Relaxed structures: Ba2PN3

Films of Ba2PN3 with (001) faces were cut to different thicknesses. Each has the bulk's composition, and bare surfaces. Indices refer to the conventional cell of the ordered crystal (P-1). The in-plane lattice was held at the bulk's, and all atoms relaxed.

Ba2PN3 (P-1), relaxed in PBEsol:
{"group": "P-1", "cell": {"a": 5.879, "b": 6.153, "c": 6.892, "alpha": 72.73, "beta": 66.68, "gamma": 62.45}, "sites": [["Ba", "2i", 0.0743, 0.192, 0.1617], ["Ba", "2i", 0.3313, 0.5603, 0.3019], ["N", "2i", 0.1735, 0.3392, 0.728], ["N", "2i", 0.3182, 0.9547, 0.4977], ["N", "2i", 0.3921, 0.8465, 0.8914], ["P", "2i", 0.3721, 0.0556, 0.6814]]}

Ba2PN3 (P-1), relaxed in r2SCAN:
{"group": "P-1", "cell": {"a": 5.942, "b": 6.208, "c": 6.971, "alpha": 72.71, "beta": 66.42, "gamma": 62.33}, "sites": [["Ba", "2i", 0.0752, 0.1921, 0.1603], ["Ba", "2i", 0.3289, 0.5606, 0.3027], ["N", "2i", 0.1813, 0.3364, 0.7266], ["N", "2i", 0.3169, 0.9612, 0.4979], ["N", "2i", 0.3915, 0.8488, 0.887], ["P", "2i", 0.3743, 0.0551, 0.6798]]}

The (001) surface of Ba2PN3 (P-1), 6.3 Å film, relaxed in HSE06:
12
Lattice="6.1987 -0.0095 0 -2.7471 5.2592 0 0 0 17.906" pbc="T T F"
Ba 2.026 0.258 6.216
N -0.883 3.311 7.249
N 4.105 0.823 7.41
P 5.227 1.849 7.953
N 0.525 1.113 8.24
Ba 2.746 3.67 8.182
N 4.991 2.108 9.666
Ba 0.023 4.81 9.724
P 0.289 1.372 9.953
N 1.411 2.398 10.496
N -2.547 5.179 10.657
Ba 3.49 2.963 11.69

The (001) surface of Ba2PN3 (P-1), 6.3 Å film, relaxed in PBEsol:
12
Lattice="6.1531 -0.0003 0 -2.7191 5.2125 0 0 0 17.906" pbc="T T F"
Ba 1.988 0.284 6.206
N -0.856 3.306 7.244
N 4.06 0.817 7.408
P -0.96 1.844 7.943
N 0.541 1.088 8.241
Ba 2.727 3.636 8.202
N 4.939 2.115 9.665
Ba 0.034 4.779 9.704
P 0.287 1.359 9.963
N 1.42 2.386 10.498
N -2.536 5.11 10.662
Ba 3.492 2.918 11.7

The (001) surface of Ba2PN3 (P-1), 6.3 Å film, relaxed in r2SCAN:
12
Lattice="6.2082 -0.0105 0 -2.7521 5.2655 0 0 0 17.906" pbc="T T F"
Ba 2.02 0.274 6.195
N -0.842 3.317 7.237
N 4.122 0.833 7.392
P -0.956 1.862 7.938
Ba 2.743 3.654 8.18
N 0.536 1.104 8.25
N 4.988 2.12 9.656
Ba 0.029 4.835 9.726
P 0.272 1.372 9.968
N 1.402 2.39 10.514
N -2.594 5.183 10.669
Ba 3.504 2.95 11.711

The (001) surface of Ba2PN3 (P-1), 12.5 Å film, relaxed in HSE06:
24
Lattice="6.1987 -0.0095 0 -2.7471 5.2592 0 0 0 24.1729" pbc="T T F"
N -0.04 2.113 6.57
Ba -0.824 4.631 6.728
N 4.148 0.367 7.511
P 5.404 1.376 7.77
Ba 2.203 2.913 7.789
N 0.392 0.712 8.885
N -1.24 2.548 8.994
P -0.022 1.915 10.045
Ba 3.261 0.365 10.2
N 1.262 2.883 10.323
Ba 3.791 3.98 11.101
N 5.454 1.339 11.383
N -0.62 5.112 12.79
Ba 1.042 2.471 13.072
N 3.571 3.568 13.85
Ba 4.319 0.827 13.972
P -1.344 4.545 14.128
N -0.125 3.912 15.179
N 0.99 0.49 15.288
Ba 2.63 3.538 16.384
P -0.571 5.075 16.403
N 3.433 0.825 16.662
Ba -0.541 1.83 17.445
N -1.326 4.347 17.603

The (001) surface of Ba2PN3 (P-1), 12.5 Å film, relaxed in PBEsol:
24
Lattice="6.1531 -0.0003 0 -2.7191 5.2125 0 0 0 24.1729" pbc="T T F"
N -0.015 2.082 6.578
Ba -0.835 4.585 6.778
N 4.109 0.334 7.527
P 5.369 1.353 7.777
Ba 2.203 2.886 7.812
N 0.413 0.679 8.91
N -1.243 2.526 9.002
P -0.016 1.896 10.066
Ba 3.217 0.359 10.217
N 1.275 2.869 10.34
Ba 3.761 3.939 11.091
N 5.401 1.338 11.411
N -0.594 5.068 12.762
Ba 1.046 2.467 13.082
N 3.532 3.536 13.833
Ba 4.31 0.834 13.956
P -1.33 4.51 14.107
N -0.102 3.88 15.171
N 0.961 0.515 15.263
Ba 2.604 3.519 16.361
P -0.562 5.053 16.396
N 3.418 0.859 16.646
Ba -0.511 1.821 17.395
N -1.331 4.324 17.595

The (001) surface of Ba2PN3 (P-1), 12.5 Å film, relaxed in r2SCAN:
24
Lattice="6.2082 -0.0105 0 -2.7521 5.2655 0 0 0 24.1729" pbc="T T F"
N -0.021 2.106 6.552
Ba -0.838 4.644 6.713
N 4.151 0.373 7.487
P 5.417 1.375 7.749
Ba 2.226 2.932 7.772
N 0.386 0.694 8.881
N -1.235 2.558 8.976
P -0.022 1.913 10.039
Ba 3.249 0.356 10.194
N 1.272 2.874 10.313
Ba 3.789 3.973 11.09
N 5.453 1.348 11.381
N -0.614 5.109 12.792
Ba 1.051 2.484 13.083
N 3.567 3.583 13.86
Ba 4.343 0.836 13.979
P -1.347 4.554 14.134
N -0.134 3.91 15.197
N 0.997 0.509 15.292
Ba 2.614 3.525 16.401
P -0.577 5.083 16.424
N 3.441 0.819 16.686
Ba -0.531 1.824 17.46
N -1.347 4.362 17.621

The (001) surface of Ba2PN3 (P-1), 18.8 Å film, relaxed in HSE06:
36
Lattice="6.1987 -0.0095 0 -2.7471 5.2592 0 0 0 30.4398" pbc="T T F"
N -0.035 2.128 6.547
Ba -0.817 4.644 6.71
N 4.154 0.382 7.496
P 5.412 1.392 7.75
Ba 2.208 2.926 7.765
N 0.401 0.73 8.864
N -1.231 2.566 8.972
P -0.013 1.934 10.024
Ba 3.273 0.383 10.188
N 1.273 2.899 10.3
Ba 3.794 4.005 11.063
N 5.465 1.359 11.364
N -0.586 5.075 12.783
Ba 1.038 2.52 13.05
N 3.511 3.616 13.788
Ba 4.312 0.883 13.989
P -1.388 4.553 14.09
N 0.967 0.545 15.206
N -0.269 3.887 15.234
P -0.66 5.138 16.35
Ba 2.586 3.539 16.451
N 3.387 0.807 16.652
Ba -0.339 1.912 17.39
N -1.462 4.615 17.657
N 1.433 3.063 19.076
Ba 3.104 0.417 19.377
N -0.574 1.532 20.14
Ba 3.625 4.039 20.251
P 0.712 2.498 20.415
N 1.929 1.866 21.468
N 0.298 3.702 21.576
Ba 4.69 1.497 22.675
P 1.486 3.03 22.69
N 2.743 4.04 22.944
Ba -1.231 5.046 23.73
N 0.734 2.304 23.893

The (001) surface of Ba2PN3 (P-1), 18.8 Å film, relaxed in PBEsol:
36
Lattice="6.1531 -0.0003 0 -2.7191 5.2125 0 0 0 30.4398" pbc="T T F"
N -0.018 2.077 6.577
Ba -0.836 4.58 6.782
N 4.108 0.33 7.534
P 5.369 1.35 7.779
Ba 2.2 2.879 7.808
N 0.414 0.682 8.912
N -1.243 2.527 9.001
P -0.016 1.9 10.068
Ba 3.219 0.364 10.226
N 1.277 2.872 10.34
Ba 3.756 3.949 11.073
N 5.403 1.343 11.415
N -0.57 5.032 12.77
Ba 1.037 2.5 13.082
N 3.478 3.563 13.788
Ba 4.297 0.875 13.986
P -1.375 4.504 14.084
N 0.934 0.548 15.206
N -0.234 3.849 15.234
P -0.644 5.105 16.356
Ba 2.556 3.521 16.453
N 3.376 0.833 16.651
Ba -0.337 1.897 17.357
N -1.449 4.577 17.669
N 1.45 3.053 19.025
Ba 3.097 0.448 19.367
N -0.576 1.525 20.1
Ba 3.635 4.032 20.214
P 0.716 2.497 20.371
N 1.943 1.87 21.439
N 0.286 3.714 21.528
Ba 4.654 1.517 22.632
P 1.485 3.046 22.66
N 2.745 4.066 22.906
Ba -1.183 5.029 23.657
N 0.718 2.32 23.863

The (001) surface of Ba2PN3 (P-1), 18.8 Å film, relaxed in r2SCAN:
36
Lattice="6.2082 -0.0105 0 -2.7521 5.2655 0 0 0 30.4398" pbc="T T F"
N -0.022 2.121 6.518
Ba -0.836 4.659 6.684
N 4.154 0.387 7.461
P 5.42 1.391 7.718
Ba 2.225 2.945 7.736
N 0.392 0.715 8.849
N -1.231 2.576 8.943
P -0.018 1.933 10.008
Ba 3.256 0.376 10.17
N 1.278 2.893 10.281
Ba 3.787 4 11.04
N 5.46 1.369 11.351
N -0.585 5.081 12.774
Ba 1.044 2.53 13.052
N 3.505 3.633 13.782
Ba 4.333 0.892 13.981
P -1.393 4.562 14.082
N 0.976 0.556 15.206
N -0.277 3.88 15.234
P -0.66 5.14 16.357
Ba 2.574 3.534 16.459
N 3.402 0.793 16.657
Ba -0.345 1.907 17.388
N -1.468 4.621 17.666
N 1.447 3.057 19.089
Ba 3.12 0.426 19.399
N -0.579 1.543 20.159
Ba 3.652 4.05 20.27
P 0.717 2.503 20.432
N 1.93 1.861 21.497
N 0.307 3.722 21.591
Ba 4.683 1.481 22.704
P 1.488 3.035 22.722
N 2.753 4.038 22.979
Ba -1.217 5.043 23.756
N 0.721 2.315 23.922
